Relaxed structures from a DFT study of H at the Σ13 (510)[001] symmetric tilt grain boundary in fcc Cu

They can include metastable forms and reference structures, such as a clean host or a free molecule. Learned potentials proposed many of the starting structures, and made any amorphous part.

A periodic cell (204 Cu and 1 H atoms), relaxed in r2SCAN with the first 36 atoms held:
205
Lattice="10.727 0 0 0 9.1162 0 0 0 24.288" pbc="T T T"
Cu 2.682 0.606 0
Cu 6.257 0.606 0
Cu 9.833 0.606 0
Cu 0.894 4.289 0
Cu 4.47 4.289 0
Cu 8.045 4.289 0
Cu 2.682 6.128 0
Cu 6.257 6.128 0
Cu 9.833 6.128 0
Cu 0.894 7.963 0
Cu 4.47 7.963 0
Cu 8.045 7.963 0
Cu 2.682 2.718 1.156
Cu 6.257 2.718 1.156
Cu 9.833 2.718 1.156
Cu 0.894 0.916 1.518
Cu 4.47 0.916 1.518
Cu 8.045 0.916 1.518
Cu 2.682 8.123 1.769
Cu 6.257 8.123 1.769
Cu 9.833 8.123 1.769
Cu 0.894 6.397 1.901
Cu 4.47 6.397 1.901
Cu 8.045 6.397 1.901
Cu 0.894 6.397 22.387
Cu 4.47 6.397 22.387
Cu 8.045 6.397 22.387
Cu 2.682 8.123 22.519
Cu 6.257 8.123 22.519
Cu 9.833 8.123 22.519
Cu 0.894 0.916 22.77
Cu 4.47 0.916 22.77
Cu 8.045 0.916 22.77
Cu 2.682 2.718 23.132
Cu 6.257 2.718 23.132
Cu 9.833 2.718 23.132
Cu 2.682 4.811 2.243
Cu 6.257 4.811 2.242
Cu 9.833 4.811 2.243
Cu 0.895 3.08 2.743
Cu 4.47 3.081 2.743
Cu 8.045 3.081 2.743
Cu 2.683 1.214 3.152
Cu 6.258 1.214 3.152
Cu 9.833 1.214 3.151
Cu 0.895 8.515 3.484
Cu 4.471 8.516 3.486
Cu 8.044 8.515 3.485
Cu 2.683 6.787 3.806
Cu 6.257 6.787 3.807
Cu 9.833 6.787 3.806
Cu 0.895 5.117 4.108
Cu 4.471 5.117 4.109
Cu 8.045 5.117 4.109
Cu 2.683 3.382 4.446
Cu 6.258 3.382 4.447
Cu 9.834 3.383 4.444
Cu 0.896 1.588 4.821
Cu 4.472 1.59 4.823
Cu 8.046 1.589 4.822
Cu 2.684 8.916 5.208
Cu 6.259 8.915 5.21
Cu 9.834 8.917 5.206
Cu 0.897 7.16 5.585
Cu 4.472 7.159 5.589
Cu 8.046 7.159 5.587
Cu 2.686 5.421 5.917
Cu 6.258 5.422 5.92
Cu 9.834 5.42 5.917
Cu 0.895 3.692 6.216
Cu 4.472 3.694 6.22
Cu 8.048 3.693 6.217
Cu 2.685 1.956 6.546
Cu 9.835 1.956 6.545
Cu 6.26 1.956 6.55
Cu 0.897 0.201 6.922
Cu 4.473 0.202 6.922
Cu 8.047 0.201 6.923
Cu 2.685 7.527 7.31
Cu 6.261 7.524 7.316
Cu 9.836 7.531 7.303
Cu 0.897 5.73 7.678
Cu 4.472 5.734 7.696
Cu 8.047 5.733 7.687
Cu 2.684 3.996 8.026
Cu 6.261 4 8.026
Cu 9.834 3.994 8.03
Cu 0.898 2.326 8.329
Cu 4.474 2.326 8.33
Cu 8.05 2.326 8.332
Cu 2.685 0.6 8.649
Cu 9.838 0.601 8.647
Cu 6.264 0.598 8.655
Cu 0.897 7.903 8.978
Cu 4.475 7.911 8.976
Cu 8.052 7.905 8.979
Cu 2.664 6.036 9.387
Cu 6.269 6.035 9.405
Cu 9.844 6.045 9.365
Cu 0.89 4.302 9.896
Cu 4.465 4.306 9.894
Cu 8.06 4.304 9.901
Cu 2.682 2.71 10.233
Cu 6.264 2.71 10.229
Cu 9.84 2.705 10.236
Cu 0.9 0.986 10.371
Cu 4.476 0.986 10.369
Cu 8.053 0.985 10.374
Cu 2.683 8.204 10.62
Cu 6.268 8.194 10.631
Cu 9.842 8.211 10.618
Cu 0.871 6.403 10.979
Cu 4.444 6.424 10.954
Cu 8.094 6.412 10.973
Cu 6.284 4.814 11.848
Cu 2.652 4.809 12.016
Cu 2.684 1.147 12.143
Cu 9.843 1.146 12.147
Cu 6.271 1.157 12.146
Cu 0.895 2.973 12.143
Cu 4.469 2.959 12.132
Cu 0.903 8.505 12.146
Cu 4.477 8.512 12.146
Cu 8.059 2.982 12.153
Cu 9.846 4.817 12.172
Cu 8.057 8.505 12.152
Cu 0.932 6.387 13.294
Cu 4.458 6.394 13.285
Cu 8.071 6.38 13.293
H 5.635 5.172 13.464
Cu 2.698 8.189 13.664
Cu 6.269 8.22 13.67
Cu 9.851 8.19 13.666
Cu 0.91 0.979 13.92
Cu 4.477 0.994 13.917
Cu 8.068 0.986 13.921
Cu 2.689 2.711 14.045
Cu 6.283 2.683 14.079
Cu 9.859 2.706 14.051
Cu 0.914 4.302 14.394
Cu 4.467 4.286 14.423
Cu 8.091 4.29 14.418
Cu 2.689 6.044 14.919
Cu 6.278 6.046 14.915
Cu 9.856 6.029 14.889
Cu 0.906 7.893 15.302
Cu 4.478 7.903 15.305
Cu 8.057 7.891 15.296
Cu 2.69 0.591 15.638
Cu 6.269 0.591 15.646
Cu 9.845 0.588 15.638
Cu 0.903 2.32 15.958
Cu 4.479 2.32 15.963
Cu 8.061 2.319 15.965
Cu 2.691 3.991 16.261
Cu 6.275 3.986 16.283
Cu 9.853 3.991 16.269
Cu 0.9 5.729 16.607
Cu 4.477 5.733 16.615
Cu 8.061 5.729 16.598
Cu 2.689 7.527 16.983
Cu 6.268 7.522 16.976
Cu 9.845 7.522 16.974
Cu 0.902 0.195 17.363
Cu 4.476 0.198 17.365
Cu 8.057 0.193 17.363
Cu 2.687 1.948 17.743
Cu 6.267 1.945 17.749
Cu 9.843 1.948 17.743
Cu 0.903 3.688 18.075
Cu 4.475 3.687 18.078
Cu 8.057 3.688 18.079
Cu 2.686 5.417 18.372
Cu 6.268 5.419 18.372
Cu 9.839 5.419 18.372
Cu 0.899 7.157 18.703
Cu 4.476 7.16 18.704
Cu 8.054 7.157 18.702
Cu 2.686 8.912 19.083
Cu 6.265 8.907 19.08
Cu 9.84 8.91 19.081
Cu 0.898 1.584 19.469
Cu 4.473 1.584 19.469
Cu 8.051 1.582 19.468
Cu 2.684 3.378 19.845
Cu 6.262 3.38 19.842
Cu 9.84 3.378 19.845
Cu 0.896 5.116 20.181
Cu 4.473 5.116 20.178
Cu 8.049 5.116 20.181
Cu 2.685 6.784 20.483
Cu 6.262 6.784 20.484
Cu 9.837 6.784 20.484
Cu 0.896 8.513 20.805
Cu 4.473 8.513 20.805
Cu 8.048 8.513 20.805
Cu 2.683 1.212 21.137
Cu 6.26 1.212 21.135
Cu 9.835 1.212 21.137
Cu 0.895 3.08 21.547
Cu 4.471 3.08 21.543
Cu 8.046 3.078 21.543
Cu 2.682 4.81 22.046
Cu 6.257 4.809 22.047
Cu 9.832 4.809 22.048

A periodic cell (204 Cu and 1 H atoms), relaxed in r2SCAN with the first 36 atoms held:
205
Lattice="10.727 0 0 0 9.1162 0 0 0 24.288" pbc="T T T"
Cu 2.682 0.606 0
Cu 6.257 0.606 0
Cu 9.833 0.606 0
Cu 0.894 4.289 0
Cu 4.47 4.289 0
Cu 8.045 4.289 0
Cu 2.682 6.128 0
Cu 6.257 6.128 0
Cu 9.833 6.128 0
Cu 0.894 7.963 0
Cu 4.47 7.963 0
Cu 8.045 7.963 0
Cu 2.682 2.718 1.156
Cu 6.257 2.718 1.156
Cu 9.833 2.718 1.156
Cu 0.894 0.916 1.518
Cu 4.47 0.916 1.518
Cu 8.045 0.916 1.518
Cu 2.682 8.123 1.769
Cu 6.257 8.123 1.769
Cu 9.833 8.123 1.769
Cu 0.894 6.397 1.901
Cu 4.47 6.397 1.901
Cu 8.045 6.397 1.901
Cu 0.894 6.397 22.387
Cu 4.47 6.397 22.387
Cu 8.045 6.397 22.387
Cu 2.682 8.123 22.519
Cu 6.257 8.123 22.519
Cu 9.833 8.123 22.519
Cu 0.894 0.916 22.77
Cu 4.47 0.916 22.77
Cu 8.045 0.916 22.77
Cu 2.682 2.718 23.132
Cu 6.257 2.718 23.132
Cu 9.833 2.718 23.132
Cu 2.682 4.81 2.243
Cu 6.258 4.809 2.243
Cu 9.833 4.81 2.243
Cu 0.895 3.077 2.744
Cu 4.471 3.077 2.745
Cu 8.046 3.077 2.743
Cu 2.683 1.211 3.154
Cu 6.259 1.21 3.152
Cu 9.833 1.211 3.152
Cu 0.895 8.512 3.485
Cu 4.472 8.511 3.486
Cu 8.047 8.511 3.484
Cu 2.683 6.784 3.806
Cu 6.259 6.783 3.806
Cu 9.834 6.783 3.805
Cu 0.895 5.113 4.109
Cu 4.472 5.113 4.11
Cu 8.047 5.113 4.108
Cu 2.684 3.377 4.447
Cu 6.261 3.376 4.444
Cu 9.834 3.376 4.444
Cu 0.895 1.581 4.823
Cu 4.474 1.58 4.824
Cu 8.048 1.581 4.824
Cu 2.685 8.908 5.21
Cu 6.263 8.908 5.21
Cu 9.834 8.908 5.209
Cu 0.896 7.153 5.587
Cu 4.476 7.153 5.588
Cu 8.049 7.152 5.587
Cu 2.686 5.416 5.918
Cu 6.264 5.414 5.919
Cu 9.835 5.414 5.918
Cu 0.895 3.684 6.213
Cu 4.477 3.684 6.214
Cu 8.05 3.685 6.215
Cu 2.686 1.945 6.543
Cu 6.265 1.945 6.549
Cu 9.835 1.944 6.549
Cu 0.895 0.188 6.925
Cu 4.479 0.188 6.925
Cu 8.051 0.188 6.93
Cu 2.688 7.521 7.311
Cu 6.268 7.516 7.314
Cu 9.834 7.517 7.314
Cu 0.894 5.724 7.686
Cu 4.481 5.723 7.687
Cu 8.051 5.727 7.697
Cu 2.688 3.983 8.02
Cu 6.272 3.987 8.022
Cu 9.831 3.988 8.021
Cu 0.898 2.308 8.322
Cu 4.48 2.309 8.323
Cu 8.053 2.313 8.333
Cu 2.689 0.587 8.644
Cu 6.267 0.583 8.657
Cu 9.838 0.582 8.657
Cu 0.894 7.893 8.986
Cu 4.485 7.892 8.986
Cu 8.053 7.889 8.997
Cu 2.688 6.032 9.359
Cu 6.259 6.024 9.406
Cu 9.847 6.027 9.404
Cu 0.872 4.273 9.86
Cu 4.506 4.274 9.862
Cu 8.054 4.295 9.896
Cu 2.69 2.704 10.223
Cu 6.278 2.695 10.237
Cu 9.83 2.693 10.236
Cu 0.901 0.982 10.373
Cu 4.482 0.983 10.373
Cu 8.055 0.968 10.374
Cu 2.692 8.223 10.618
Cu 6.258 8.175 10.639
Cu 9.851 8.175 10.64
Cu 0.918 6.361 11.005
Cu 4.461 6.362 11.004
Cu 8.054 6.386 10.992
H 2.694 6.078 11.13
Cu 9.839 1.15 12.147
Cu 2.691 1.155 12.145
Cu 6.272 1.151 12.147
Cu 0.901 2.985 12.132
Cu 4.483 2.984 12.132
Cu 8.056 2.985 12.146
Cu 6.269 4.821 12.115
Cu 9.839 4.822 12.125
Cu 8.055 8.503 12.148
Cu 0.902 8.512 12.155
Cu 4.483 8.514 12.155
Cu 2.694 4.812 12.387
Cu 0.852 6.421 13.332
Cu 4.538 6.421 13.332
Cu 8.055 6.397 13.305
Cu 2.693 8.212 13.679
Cu 6.276 8.212 13.678
Cu 9.837 8.21 13.676
Cu 0.904 0.997 13.92
Cu 4.481 0.998 13.92
Cu 8.056 0.991 13.92
Cu 2.692 2.724 14.045
Cu 6.272 2.717 14.047
Cu 9.841 2.716 14.047
Cu 0.896 4.311 14.386
Cu 4.49 4.31 14.386
Cu 8.057 4.306 14.392
Cu 2.692 6.041 14.88
Cu 6.289 6.045 14.923
Cu 9.822 6.044 14.921
Cu 0.9 7.913 15.312
Cu 4.482 7.914 15.312
Cu 8.055 7.906 15.314
Cu 2.691 0.613 15.639
Cu 6.267 0.608 15.642
Cu 9.841 0.607 15.642
Cu 0.901 2.335 15.957
Cu 4.478 2.335 15.958
Cu 8.053 2.332 15.959
Cu 2.691 4.003 16.258
Cu 6.266 3.998 16.26
Cu 9.842 3.998 16.259
Cu 0.903 5.738 16.595
Cu 4.477 5.738 16.595
Cu 8.054 5.734 16.618
Cu 2.69 7.532 16.97
Cu 6.266 7.535 16.983
Cu 9.842 7.535 16.983
Cu 0.902 0.208 17.365
Cu 4.475 0.208 17.366
Cu 8.052 0.207 17.368
Cu 2.688 1.961 17.743
Cu 6.262 1.959 17.745
Cu 9.84 1.959 17.744
Cu 0.899 3.697 18.071
Cu 4.474 3.697 18.072
Cu 8.051 3.694 18.075
Cu 2.687 5.426 18.364
Cu 6.26 5.424 18.37
Cu 9.842 5.424 18.37
Cu 0.901 7.164 18.699
Cu 4.473 7.164 18.699
Cu 8.05 7.165 18.704
Cu 2.686 8.917 19.079
Cu 6.26 8.918 19.082
Cu 9.839 8.918 19.082
Cu 0.898 1.592 19.469
Cu 4.471 1.592 19.469
Cu 8.048 1.591 19.469
Cu 2.684 3.386 19.842
Cu 6.26 3.385 19.843
Cu 9.836 3.385 19.843
Cu 0.898 5.12 20.179
Cu 4.471 5.12 20.179
Cu 8.048 5.12 20.18
Cu 2.685 6.787 20.481
Cu 6.259 6.788 20.482
Cu 9.837 6.788 20.482
Cu 0.897 8.516 20.804
Cu 4.471 8.516 20.804
Cu 8.047 8.517 20.805
Cu 2.683 1.215 21.137
Cu 6.258 1.216 21.137
Cu 9.835 1.215 21.138
Cu 0.895 3.082 21.545
Cu 4.47 3.082 21.544
Cu 8.045 3.082 21.544
Cu 2.681 4.811 22.048
Cu 6.256 4.811 22.047
Cu 9.833 4.811 22.047

A periodic cell (203 Cu and 1 H atoms), relaxed in r2SCAN with the first 36 atoms held:
204
Lattice="10.727 0 0 0 9.1162 0 0 0 24.288" pbc="T T T"
Cu 2.682 0.606 0
Cu 6.257 0.606 0
Cu 9.833 0.606 0
Cu 0.894 4.289 0
Cu 4.47 4.289 0
Cu 8.045 4.289 0
Cu 2.682 6.128 0
Cu 6.257 6.128 0
Cu 9.833 6.128 0
Cu 0.894 7.963 0
Cu 4.47 7.963 0
Cu 8.045 7.963 0
Cu 2.682 2.718 1.156
Cu 6.257 2.718 1.156
Cu 9.833 2.718 1.156
Cu 0.894 0.916 1.518
Cu 4.47 0.916 1.518
Cu 8.045 0.916 1.518
Cu 2.682 8.123 1.769
Cu 6.257 8.123 1.769
Cu 9.833 8.123 1.769
Cu 0.894 6.397 1.901
Cu 4.47 6.397 1.901
Cu 8.045 6.397 1.901
Cu 0.894 6.397 22.387
Cu 4.47 6.397 22.387
Cu 8.045 6.397 22.387
Cu 2.682 8.123 22.519
Cu 6.257 8.123 22.519
Cu 9.833 8.123 22.519
Cu 0.894 0.916 22.77
Cu 4.47 0.916 22.77
Cu 8.045 0.916 22.77
Cu 2.682 2.718 23.132
Cu 6.257 2.718 23.132
Cu 9.833 2.718 23.132
Cu 2.683 4.809 2.255
Cu 6.258 4.808 2.256
Cu 9.832 4.808 2.255
Cu 0.895 3.078 2.753
Cu 4.472 3.076 2.757
Cu 8.046 3.075 2.757
Cu 2.684 1.216 3.16
Cu 6.259 1.214 3.165
Cu 9.832 1.216 3.16
Cu 0.895 8.517 3.491
Cu 4.474 8.518 3.495
Cu 8.043 8.517 3.495
Cu 2.686 6.79 3.815
Cu 6.259 6.79 3.815
Cu 9.831 6.789 3.814
Cu 0.895 5.116 4.122
Cu 4.473 5.117 4.123
Cu 8.045 5.117 4.124
Cu 2.684 3.379 4.466
Cu 6.26 3.381 4.468
Cu 9.835 3.378 4.468
Cu 0.896 1.589 4.837
Cu 4.472 1.586 4.847
Cu 8.049 1.586 4.849
Cu 2.687 8.919 5.22
Cu 6.262 8.916 5.237
Cu 9.833 8.918 5.221
Cu 0.896 7.164 5.593
Cu 4.483 7.164 5.606
Cu 8.042 7.163 5.606
Cu 2.687 5.424 5.932
Cu 6.26 5.429 5.942
Cu 9.833 5.424 5.934
Cu 0.897 3.688 6.243
Cu 4.472 3.696 6.24
Cu 8.051 3.696 6.242
Cu 2.681 1.95 6.581
Cu 9.842 1.947 6.585
Cu 6.262 1.953 6.576
Cu 0.897 0.202 6.94
Cu 4.467 0.198 6.962
Cu 8.059 0.196 6.966
Cu 2.685 7.532 7.315
Cu 9.839 7.533 7.32
Cu 6.268 7.537 7.368
Cu 0.899 5.742 7.695
Cu 4.469 5.745 7.715
Cu 8.05 5.747 7.717
Cu 2.679 4.005 8.048
Cu 6.262 4 8.047
Cu 9.847 4.005 8.049
Cu 0.9 2.316 8.383
Cu 4.466 2.325 8.351
Cu 8.062 2.323 8.353
Cu 2.664 0.584 8.709
Cu 6.264 0.599 8.682
Cu 9.866 0.58 8.721
Cu 0.903 7.905 8.994
Cu 4.431 7.914 9.036
Cu 8.107 7.917 9.056
Cu 6.255 6.035 9.423
Cu 2.671 6.06 9.409
Cu 9.849 6.061 9.403
Cu 0.903 4.328 9.915
Cu 4.466 4.307 9.905
Cu 8.065 4.306 9.903
Cu 2.677 2.714 10.249
Cu 6.265 2.719 10.244
Cu 9.858 2.718 10.248
Cu 4.47 0.994 10.389
Cu 8.063 0.994 10.394
Cu 0.908 0.949 10.488
Cu 6.26 8.192 10.632
Cu 2.587 8.211 10.757
Cu 9.965 8.21 10.783
Cu 0.912 6.419 11.006
Cu 4.444 6.403 10.994
Cu 8.057 6.392 10.995
Cu 2.709 1.17 12.148
Cu 6.258 1.153 12.147
Cu 9.819 1.194 12.146
Cu 0.913 2.983 12.146
Cu 4.484 3.007 12.145
Cu 8.021 3.004 12.144
Cu 2.68 4.831 12.13
Cu 6.247 4.855 12.15
H 0.158 7.482 12.148
Cu 4.474 8.51 12.149
Cu 8.04 8.51 12.148
Cu 9.829 4.773 12.151
Cu 0.919 6.425 13.285
Cu 4.44 6.404 13.297
Cu 8.061 6.396 13.299
Cu 2.59 8.217 13.542
Cu 9.967 8.212 13.511
Cu 6.262 8.192 13.663
Cu 0.909 0.953 13.806
Cu 4.471 0.995 13.906
Cu 8.064 0.994 13.9
Cu 2.68 2.717 14.041
Cu 6.267 2.722 14.045
Cu 9.859 2.721 14.043
Cu 0.907 4.332 14.373
Cu 4.468 4.309 14.384
Cu 8.068 4.308 14.384
Cu 6.256 6.034 14.867
Cu 2.672 6.064 14.888
Cu 9.854 6.061 14.887
Cu 8.109 7.919 15.237
Cu 0.905 7.907 15.3
Cu 4.432 7.916 15.256
Cu 2.666 0.588 15.585
Cu 6.266 0.602 15.609
Cu 9.867 0.583 15.571
Cu 0.901 2.32 15.907
Cu 4.467 2.327 15.94
Cu 8.063 2.326 15.937
Cu 2.682 4.005 16.242
Cu 6.265 4.001 16.244
Cu 9.848 4.005 16.243
Cu 0.9 5.742 16.598
Cu 4.471 5.746 16.576
Cu 8.051 5.749 16.572
Cu 6.27 7.539 16.919
Cu 2.688 7.535 16.976
Cu 9.84 7.534 16.97
Cu 4.469 0.2 17.329
Cu 8.06 0.199 17.325
Cu 0.899 0.207 17.351
Cu 9.843 1.947 17.706
Cu 2.682 1.95 17.712
Cu 6.263 1.953 17.716
Cu 0.898 3.687 18.05
Cu 8.052 3.696 18.05
Cu 4.473 3.696 18.052
Cu 6.262 5.43 18.346
Cu 2.688 5.424 18.357
Cu 9.835 5.426 18.354
Cu 0.897 7.166 18.695
Cu 4.484 7.166 18.683
Cu 8.042 7.166 18.683
Cu 2.688 8.919 19.071
Cu 6.262 8.915 19.053
Cu 9.833 8.918 19.069
Cu 4.472 1.587 19.445
Cu 8.049 1.586 19.443
Cu 0.895 1.588 19.455
Cu 2.684 3.379 19.823
Cu 6.26 3.381 19.821
Cu 9.835 3.378 19.821
Cu 0.894 5.117 20.166
Cu 4.473 5.119 20.166
Cu 8.046 5.118 20.164
Cu 2.687 6.789 20.473
Cu 6.26 6.788 20.475
Cu 9.832 6.789 20.474
Cu 0.895 8.517 20.799
Cu 4.474 8.518 20.795
Cu 8.044 8.518 20.795
Cu 2.684 1.215 21.129
Cu 6.259 1.214 21.124
Cu 9.832 1.215 21.129
Cu 0.894 3.079 21.535
Cu 4.471 3.076 21.531
Cu 8.045 3.076 21.531
Cu 2.682 4.808 22.035
Cu 6.257 4.808 22.034
Cu 9.831 4.808 22.035

A periodic cell (204 Cu and 1 H atoms), relaxed in r2SCAN with the first 36 atoms held:
205
Lattice="10.727 0 0 0 9.1162 0 0 0 24.288" pbc="T T T"
Cu 2.682 0.606 0
Cu 6.257 0.606 0
Cu 9.833 0.606 0
Cu 0.894 4.289 0
Cu 4.47 4.289 0
Cu 8.045 4.289 0
Cu 2.682 6.128 0
Cu 6.257 6.128 0
Cu 9.833 6.128 0
Cu 0.894 7.963 0
Cu 4.47 7.963 0
Cu 8.045 7.963 0
Cu 2.682 2.718 1.156
Cu 6.257 2.718 1.156
Cu 9.833 2.718 1.156
Cu 0.894 0.916 1.518
Cu 4.47 0.916 1.518
Cu 8.045 0.916 1.518
Cu 2.682 8.123 1.769
Cu 6.257 8.123 1.769
Cu 9.833 8.123 1.769
Cu 0.894 6.397 1.901
Cu 4.47 6.397 1.901
Cu 8.045 6.397 1.901
Cu 0.894 6.397 22.387
Cu 4.47 6.397 22.387
Cu 8.045 6.397 22.387
Cu 2.682 8.123 22.519
Cu 6.257 8.123 22.519
Cu 9.833 8.123 22.519
Cu 0.894 0.916 22.77
Cu 4.47 0.916 22.77
Cu 8.045 0.916 22.77
Cu 2.682 2.718 23.132
Cu 6.257 2.718 23.132
Cu 9.833 2.718 23.132
Cu 2.683 4.811 2.242
Cu 6.258 4.81 2.243
Cu 9.834 4.811 2.244
Cu 0.896 3.08 2.743
Cu 4.471 3.079 2.744
Cu 8.046 3.08 2.744
Cu 2.683 1.214 3.152
Cu 6.258 1.214 3.152
Cu 9.834 1.213 3.151
Cu 0.895 8.514 3.485
Cu 4.471 8.515 3.487
Cu 8.046 8.514 3.484
Cu 2.684 6.786 3.807
Cu 6.258 6.786 3.807
Cu 9.835 6.786 3.806
Cu 0.896 5.116 4.109
Cu 4.471 5.115 4.11
Cu 8.047 5.116 4.109
Cu 2.685 3.383 4.445
Cu 6.26 3.381 4.446
Cu 9.836 3.38 4.445
Cu 0.896 1.587 4.823
Cu 4.473 1.587 4.825
Cu 8.049 1.586 4.822
Cu 2.684 8.915 5.209
Cu 6.262 8.914 5.208
Cu 9.836 8.914 5.208
Cu 0.897 7.157 5.588
Cu 4.474 7.156 5.59
Cu 8.05 7.157 5.586
Cu 2.686 5.42 5.922
Cu 6.262 5.419 5.92
Cu 9.835 5.418 5.917
Cu 0.898 3.691 6.217
Cu 4.475 3.692 6.22
Cu 8.051 3.689 6.216
Cu 2.686 1.956 6.544
Cu 6.264 1.952 6.547
Cu 9.837 1.953 6.548
Cu 0.897 0.199 6.925
Cu 4.478 0.195 6.925
Cu 8.051 0.197 6.926
Cu 2.687 7.531 7.309
Cu 6.268 7.525 7.311
Cu 9.837 7.525 7.309
Cu 0.893 5.728 7.685
Cu 4.479 5.731 7.693
Cu 8.051 5.729 7.689
Cu 2.686 3.993 8.031
Cu 6.27 3.992 8.026
Cu 9.838 3.993 8.03
Cu 0.898 2.325 8.332
Cu 4.48 2.318 8.326
Cu 8.054 2.321 8.333
Cu 2.689 0.607 8.642
Cu 6.267 0.595 8.653
Cu 9.84 0.593 8.652
Cu 0.897 7.896 8.983
Cu 4.481 7.897 8.983
Cu 8.055 7.897 8.987
Cu 2.678 6.044 9.368
Cu 6.269 6.031 9.395
Cu 9.836 6.034 9.388
Cu 0.896 4.301 9.9
Cu 4.488 4.29 9.87
Cu 8.059 4.299 9.9
Cu 2.691 2.718 10.245
Cu 6.273 2.71 10.241
Cu 9.838 2.702 10.234
Cu 0.901 0.986 10.37
Cu 4.482 0.989 10.37
Cu 8.053 0.979 10.373
Cu 2.686 8.231 10.6
Cu 6.265 8.193 10.629
Cu 9.844 8.195 10.628
Cu 0.886 6.399 10.985
Cu 4.493 6.39 10.97
Cu 8.058 6.394 10.987
Cu 6.275 1.147 12.148
Cu 9.84 1.141 12.147
Cu 2.691 1.156 12.147
Cu 0.876 2.956 12.143
Cu 4.499 2.971 12.146
Cu 8.074 2.97 12.145
Cu 6.316 4.795 12.111
H 3.324 6.237 12.146
Cu 0.909 8.512 12.148
Cu 4.474 8.52 12.149
Cu 8.055 8.503 12.148
Cu 2.623 4.717 12.168
Cu 9.846 4.824 12.151
Cu 0.884 6.404 13.311
Cu 4.505 6.388 13.319
Cu 8.048 6.393 13.302
Cu 2.687 8.228 13.695
Cu 6.267 8.196 13.668
Cu 9.842 8.194 13.667
Cu 0.901 0.985 13.925
Cu 4.483 0.99 13.925
Cu 8.054 0.979 13.922
Cu 2.691 2.718 14.046
Cu 6.275 2.713 14.048
Cu 9.839 2.704 14.055
Cu 0.898 4.303 14.387
Cu 4.488 4.29 14.422
Cu 8.06 4.3 14.39
Cu 2.682 6.04 14.918
Cu 6.271 6.033 14.905
Cu 9.832 6.033 14.902
Cu 0.897 7.898 15.31
Cu 4.483 7.898 15.31
Cu 8.055 7.897 15.306
Cu 2.69 0.608 15.648
Cu 6.268 0.597 15.64
Cu 9.839 0.594 15.64
Cu 0.898 2.326 15.959
Cu 4.48 2.32 15.967
Cu 8.053 2.324 15.959
Cu 2.687 3.992 16.261
Cu 6.271 3.991 16.266
Cu 9.84 3.993 16.261
Cu 0.893 5.728 16.603
Cu 4.479 5.73 16.6
Cu 8.052 5.729 16.605
Cu 2.687 7.53 16.978
Cu 6.269 7.527 16.981
Cu 9.838 7.525 16.98
Cu 0.898 0.2 17.366
Cu 4.478 0.197 17.367
Cu 8.051 0.199 17.365
Cu 2.686 1.954 17.747
Cu 6.264 1.951 17.746
Cu 9.837 1.952 17.744
Cu 0.897 3.69 18.074
Cu 4.475 3.691 18.073
Cu 8.051 3.689 18.076
Cu 2.686 5.42 18.365
Cu 6.262 5.42 18.369
Cu 9.837 5.418 18.371
Cu 0.898 7.159 18.701
Cu 4.474 7.158 18.699
Cu 8.05 7.159 18.704
Cu 2.685 8.913 19.081
Cu 6.262 8.912 19.083
Cu 9.836 8.912 19.082
Cu 0.896 1.586 19.469
Cu 4.472 1.587 19.468
Cu 8.048 1.585 19.469
Cu 2.684 3.382 19.843
Cu 6.26 3.381 19.843
Cu 9.836 3.38 19.845
Cu 0.896 5.117 20.179
Cu 4.471 5.116 20.179
Cu 8.046 5.116 20.18
Cu 2.684 6.785 20.482
Cu 6.259 6.785 20.483
Cu 9.836 6.785 20.483
Cu 0.896 8.514 20.804
Cu 4.471 8.514 20.803
Cu 8.047 8.513 20.805
Cu 2.683 1.213 21.137
Cu 6.258 1.213 21.138
Cu 9.834 1.212 21.137
Cu 0.895 3.08 21.545
Cu 4.47 3.079 21.544
Cu 8.045 3.08 21.544
Cu 2.681 4.81 22.047
Cu 6.256 4.81 22.047
Cu 9.832 4.81 22.046
